Relaxed surfaces of Cu2CdGeTe4 (I-42m)

Miller indices refer to the conventional cell with roughly a = 6.1 Å, c = 12.0 Å. A slab's termination, or an adsorbate's site, needn't be the most stable one. Unless it was free, the lattice is the bulk crystal's, which may come from another functional.

A (211) slab (4 Cd, 8 Cu, 4 Ge and 16 Te atoms), relaxed in r2SCAN+rVV10 with the first 12 atoms held:
32
Lattice="7.3762 0 0 -0.3175 11.4006 0 0 0 24.687" pbc="T T F"
Te 4.927 5.674 10.458
Cd 2.247 6.494 10.796
Te 3.486 1.57 10.984
Cu 1.124 2.417 11.466
Te 2.218 9.104 11.873
Ge 7.059 9.741 12.137
Te 0.921 4.723 12.551
Cu 5.935 5.665 12.807
Te 0.116 0.767 13.138
Cd 4.812 1.588 13.477
Te 5.733 8.064 13.664
Cu 3.371 8.912 14.147
Te 3.444 2.757 7.244
Te 2.698 11.264 7.51
Cu 1.597 4.19 8.09
Te 1.345 6.667 8.149
Cd 0.271 11.317 8.779
Te -0.065 2.624 9.181
Cu 6.581 7.163 9.294
Ge 4.791 3.226 9.493
Te 5.773 9.553 9.816
Cu 3.305 10.632 9.97
Te 4.742 4.242 14.523
Ge 2.17 4.822 14.855
Te 3.231 11.197 15.301
Cu 1.076 0.798 15.585
Cd 0.128 8.555 15.732
Te 2.516 7.206 15.913
Cu 6.189 3.039 16.149
Te 1.229 3.168 16.617
Ge 5.488 0.888 16.735
Te 7.078 10.679 17.435

A (111) slab (6 Cd, 12 Cu, 6 Ge and 24 Te atoms), relaxed in r2SCAN+rVV10 with the first 19 atoms held:
48
Lattice="8.6987 0 0 -4.3493 12.6839 0 0 0 26.1891" pbc="T T F"
Te 0 8.863 10.828
Cd 0 4.105 11.276
Ge 4.349 4.105 11.276
Te 2.297 5.647 11.838
Te 6.402 5.647 11.838
Cu 2.175 0.561 12.297
Cu 6.524 0.561 12.297
Te 4.349 1.859 12.641
Te 0 1.775 12.871
Ge 0 9.701 13.318
Cd 4.349 9.701 13.318
Te -2.052 11.243 13.881
Te 2.052 11.243 13.881
Cu 2.175 6.157 14.34
Cu 6.524 6.157 14.34
Te 0 7.456 14.683
Te 4.349 7.372 14.913
Ge 0 2.613 15.361
Cd 4.349 2.613 15.361
Ge 0 5.866 6.869
Te -1.944 7.522 7.704
Te 1.944 7.522 7.704
Cd 4.349 6.217 7.99
Te 0 3.652 8.472
Te 4.349 3.477 8.713
Ge 4.349 11.102 8.746
Cu 2.096 2.368 8.821
Cu 6.603 2.368 8.821
Te 1.938 0.064 9.775
Te 6.76 0.064 9.775
Cd 0 11.444 9.813
Cu -2.232 7.677 10.244
Cu 2.232 7.677 10.244
Te 4.349 9.098 10.583
Te 2.073 4.166 15.881
Te 6.625 4.166 15.881
Cu -2.186 11.832 16.376
Cu 2.186 11.832 16.376
Te 0 0.463 16.826
Te 4.349 0.324 16.923
Ge 4.349 8.346 17.378
Cd 0 8.189 17.502
Te -2.297 9.824 17.973
Te 2.297 9.824 17.973
Cu 2.127 5.384 18.053
Cu 6.572 5.384 18.053
Te 4.349 6.186 18.838
Te 0 5.915 19.143

A (323) slab (7 Cd, 14 Cu, 7 Ge and 28 Te atoms), relaxed in r2SCAN+rVV10 with the first 22 atoms held:
56
Lattice="11.405 0 0 -4.5651 12.6078 0 0 0 25.2384" pbc="T T F"
Te 4.901 7.119 10.571
Cd 1.864 10.806 10.717
Te 0.969 8.139 10.951
Te -3.093 9.77 11.134
Cu -2.18 12.157 11.109
Ge 9.746 0.9 11.501
Te 4.473 10.992 11.778
Cu 5.703 2.251 11.892
Te 0.131 12.522 12.139
Cd 1.659 3.601 12.284
Te 0.764 0.934 12.518
Te 8.106 2.565 12.702
Cu 9.02 4.952 12.676
Ge 4.976 6.303 13.068
Te 4.268 3.787 13.346
Cu 0.932 7.654 13.46
Te -0.075 5.317 13.706
Cd -3.112 9.004 13.852
Te 7.398 6.337 14.086
Cu 4.249 10.355 14.244
Te 3.336 7.968 14.269
Ge 0.205 11.706 14.635
Te -1.939 8.894 7.433
Te 6.608 9.401 7.608
Ge 3.344 2.698 7.827
Cu -0.526 10.892 7.908
Te 1.955 11.062 7.911
Cd 6.826 12.029 8.393
Te 2.627 0.232 8.641
Cu 7.156 0.735 8.602
Te 9.581 1.482 8.909
Te 5.618 2.575 9.328
Cu -0.683 3.694 9.28
Te 1.747 4.161 9.477
Cd 6.582 5.089 9.733
Ge -1.484 8.106 9.934
Cu 2.541 6.421 10.091
Cu 5.981 9.544 10.148
Te 9.266 5.54 10.18
Te -0.479 9.156 14.906
Cu 0.784 0.412 15.06
Te 6.537 10.634 15.364
Cd 7.949 1.83 15.497
Te 2.593 11.692 15.683
Cu 4.002 3.087 15.815
Te 3.165 0.661 15.961
Ge -0.085 4.357 16.164
Te 10.636 1.873 16.472
Cu 7.279 5.877 16.639
Cd 3.721 6.553 16.645
Cu -1.789 8.041 16.727
Te 6.267 3.516 16.922
Ge 7.518 8.968 17.2
Te 2.276 4.32 17.324
Te -1.719 5.755 17.646
Te 5.835 7.333 18.255

A (215) slab (6 Cd, 12 Cu, 6 Ge and 24 Te atoms), relaxed in r2SCAN+rVV10 with the first 19 atoms held:
48
Lattice="11.405 0 0 -3.1119 10.9723 0 0 0 25.0511" pbc="T T F"
Te 8.069 6.686 10.657
Ge 1.453 2.35 10.792
Te 10.436 3.367 10.826
Cu 0.727 9.795 11.243
Te -1.584 10.825 11.608
Cd 3.112 6.268 11.693
Te 0.503 7.33 11.879
Cu 5.497 2.741 12.143
Te 3.093 3.551 12.458
Te 5.46 0.232 12.628
Ge 4.771 10.187 12.593
Cu 7.156 6.66 13.044
Te 4.845 7.69 13.409
Cd 9.541 3.133 13.494
Te 6.932 4.195 13.68
Cu -2.591 10.578 13.944
Te 9.522 0.415 14.259
Ge -0.205 7.051 14.394
Te 8.777 8.069 14.429
Te -2.371 9.597 7.12
Te -0.12 5.963 7.843
Ge -0.279 8.463 7.794
Te 1.919 2.546 8.221
Cu 2.129 5.049 8.382
Ge 6.737 5.575 8.564
Cd 4.441 1.655 8.772
Te 1.662 9.825 8.806
Te 4.149 6.344 9.033
Cu 3.887 8.781 9.186
Te 6.505 3.128 9.783
Cd 8.214 9.346 9.814
Cu 8.641 1.893 9.996
Te 5.569 10.391 10.056
Cu -0.933 5.894 10.302
Cu 2.366 3.264 14.902
Te 0.019 4.5 15.075
Cd 1.253 10.927 15.309
Te 1.796 0.959 15.696
Cu 3.862 7.423 15.794
Te 1.391 8.178 16.08
Ge 6.085 3.791 16.158
Cu 4.886 10.942 16.191
Te 3.734 4.888 16.293
Cu 9.578 4.673 16.62
Cd 7.127 7.484 16.648
Te 6.118 1.343 17.071
Te 4.986 8.867 17.583
Te 7.586 5.022 17.931

A (111) slab (6 Cd, 12 Cu, 6 Ge and 24 Te atoms), relaxed in r2SCAN+rVV10 with the first 20 atoms held:
48
Lattice="8.6987 0 0 -4.3493 12.6839 0 0 0 26.1783" pbc="T T F"
Te 2.052 0.05 10.817
Te 6.646 0.05 10.817
Cu -2.175 7.649 11.276
Cu 2.175 7.649 11.276
Te 4.349 8.947 11.619
Te 0 8.863 11.849
Cd 0 4.105 12.297
Ge 4.349 4.105 12.297
Te 2.297 5.647 12.86
Te 6.402 5.647 12.86
Cu 2.175 0.561 13.318
Cu 6.524 0.561 13.318
Te 4.349 1.859 13.662
Te 0 1.775 13.892
Ge 0 9.701 14.34
Cd 4.349 9.701 14.34
Te -2.052 11.243 14.903
Te 2.052 11.243 14.903
Cu 2.175 6.157 15.361
Cu 6.524 6.157 15.361
Te 0 10.719 7.301
Ge 0 5.655 7.635
Te 4.349 10.654 7.7
Cu -2.107 9.547 7.832
Cu 2.107 9.547 7.832
Te -1.937 7.216 8.745
Te 1.937 7.216 8.745
Cd 4.349 5.952 8.821
Te 0 3.623 9.47
Te 4.349 3.32 9.741
Cu 2.061 2.295 9.771
Cu 6.638 2.295 9.771
Cd 0 11.139 10.039
Ge 4.349 11.209 10.213
Te 0 7.452 15.704
Te 4.349 7.403 15.977
Ge 0 2.674 16.373
Cd 4.349 2.542 16.477
Te 2.048 4.167 16.986
Te 6.651 4.167 16.986
Cu -2.154 11.975 17.363
Cu 2.154 11.975 17.363
Te 0 0.545 17.866
Cd 0 9.034 17.995
Te 4.349 0.332 18.227
Ge 4.349 8.48 18.382
Te -2.361 10 19.057
Te 2.361 10 19.057

A (215) slab (6 Cd, 12 Cu, 6 Ge and 24 Te atoms), relaxed in r2SCAN+rVV10 with the first 19 atoms held:
48
Lattice="11.405 0 0 -3.1119 10.9723 0 0 0 25.1018" pbc="T T F"
Te 5.051 9.259 10.707
Cd 9.746 4.702 10.792
Te 7.137 5.763 10.979
Cu 0.727 1.175 11.243
Te 9.728 1.984 11.557
Ge 0 8.62 11.693
Te -2.423 9.638 11.727
Cu 2.385 5.093 12.143
Te 0.075 6.123 12.508
Cd 4.771 1.566 12.593
Te 2.161 2.628 12.78
Cu 4.044 9.012 13.044
Te 1.64 9.821 13.358
Ge 6.429 5.485 13.494
Te 4.007 6.503 13.528
Cu 8.814 1.958 13.944
Te 6.504 2.988 14.31
Cd 8.088 9.403 14.394
Te 5.478 10.465 14.581
Te 8.69 0.953 7.375
Ge 1.587 3.924 7.618
Te 7.967 7.874 7.725
Cd 7.932 10.578 7.949
Te -0.94 4.703 8.072
Cu -1.124 7.179 8.336
Te 1.559 1.454 8.822
Cu 3.754 0.346 9.114
Te 0.613 8.821 9.106
Cd 3.116 7.693 9.547
Te 3.09 4.97 9.666
Ge 8.094 0.802 9.818
Te 5.63 1.762 9.895
Cu 5.435 4.231 10.025
Cu 7.406 8.26 10.174
Cu -0.671 5.759 14.946
Te 8.204 6.625 15.062
Ge 1.374 2.312 15.286
Te 10.392 3.295 15.467
Cu 0.532 9.672 15.684
Cu 4.945 2.373 16.134
Cd 2.745 6.233 16.088
Te -1.683 10.824 16.204
Cu 6.422 7.115 16.628
Te 0.286 7.34 16.652
Ge 4.335 10.069 16.875
Te 2.908 3.541 16.989
Te 5.174 0.135 17.225
Te 4.511 7.762 17.953

A (213) slab (5 Cd, 10 Cu, 5 Ge and 20 Te atoms), relaxed in r2SCAN+rVV10 with the first 14 atoms held:
40
Lattice="7.3762 0 0 2.5646 13.5126 0 0 0 25.4587" pbc="T T F"
Te 4.84 12.42 10.683
Cd 4.812 3.287 11.147
Te 6.137 0.817 11.485
Cu 1.124 5.386 11.713
Te 2.131 3.056 12.004
Ge 4.812 7.486 12.278
Te 6.137 5.253 12.679
Cu 8.5 9.586 12.843
Te 2.276 7.307 12.944
Cd 4.812 11.686 13.409
Te 6.137 9.216 13.746
Cu 5.935 0.273 13.974
Te 9.508 11.455 14.266
Ge 2.247 2.373 14.539
Ge 7.391 4.047 7.245
Te 7.654 13.277 7.489
Cu 3.6 1.7 7.867
Te 1.097 1.738 8.029
Te 4.849 3.839 8.357
Cu 3.639 5.911 8.902
Te 1.181 5.643 9.155
Cd 7.409 8.09 9.444
Te 4.647 8.068 9.653
Ge 7.38 12.655 9.925
Cu 3.716 10.346 10.006
Te 8.639 10.361 10.396
Cu 1.098 1.242 10.508
Te 3.567 0.098 15.001
Te 6.999 2.473 15.033
Cu 5.688 4.779 15.154
Cd 1.962 6.423 15.679
Te 3.467 4.034 16.111
Cu 5.89 8.525 16.214
Cd 7.117 0.302 16.588
Ge 2.141 10.39 16.749
Te 6.833 6.244 16.839
Cu 5.536 12.146 16.936
Te 3.529 8.262 17.163
Te 7.062 10.295 17.637
Te 3.404 12.114 18.319

A (321) slab (7 Cd, 14 Cu, 7 Ge and 28 Te atoms), relaxed in r2SCAN+rVV10 with the first 24 atoms held:
56
Lattice="7.3762 0 0 1.9295 18.0944 0 0 0 27.5814" pbc="T T F"
Cu 1.124 2.887 11.526
Te 7.174 12.778 11.734
Cd 4.494 13.639 11.948
Te 0.921 5.328 12.256
Cu 5.935 6.297 12.37
Te 4.465 16.379 12.626
Ge 1.929 17.049 12.792
Te 5.733 8.797 12.863
Cu 3.371 9.707 13.214
Te 7.492 1.503 13.423
Cd 4.812 2.364 13.637
Te 3.168 12.148 13.945
Cu 8.182 13.116 14.059
Te 4.783 5.105 14.315
Ge 2.247 5.774 14.481
Te 7.98 15.616 14.552
Cu 5.618 16.526 14.903
Te 2.363 8.322 15.112
Cd 7.059 9.184 15.325
Te 3.486 0.873 15.634
Cu 1.124 1.842 15.747
Te 7.03 11.924 16.004
Te 0.921 4.341 16.24
Ge 4.494 12.594 16.17
Te 3.642 2.976 7.213
Te 0.712 6.253 7.584
Cu 1.546 3.967 8.023
Cu 6.281 7.374 8.789
Te 5.867 9.848 8.813
Te 7.333 2.503 9.286
Ge 4.893 3.427 9.373
Te 3.318 13.304 9.425
Cu 3.74 10.892 9.656
Cd 2.004 6.715 9.979
Te 4.758 5.949 10.151
Cu 8.671 14.3 10.419
Te 8.196 16.771 10.458
Te 2.206 9.407 10.957
Ge 7.072 10.216 11.066
Te 3.514 2.037 11.176
Cu 6.018 17.711 11.205
Cd 2.401 16.435 16.53
Cu 5.857 5.17 16.638
Te 4.79 15.089 16.903
Te 5.961 7.639 17.369
Cu 3.443 8.618 17.403
Te 7.415 0.728 17.786
Te 3.037 11.265 17.93
Ge 4.765 1.111 18.022
Cd 2.886 5.079 18.124
Cu 7.856 11.127 18.218
Te 5.184 3.691 18.611
Cd 4.834 9.723 19.354
Te 2.57 7.443 19.545
Ge 7.274 7.562 19.874
Te 7.241 10.24 20.461
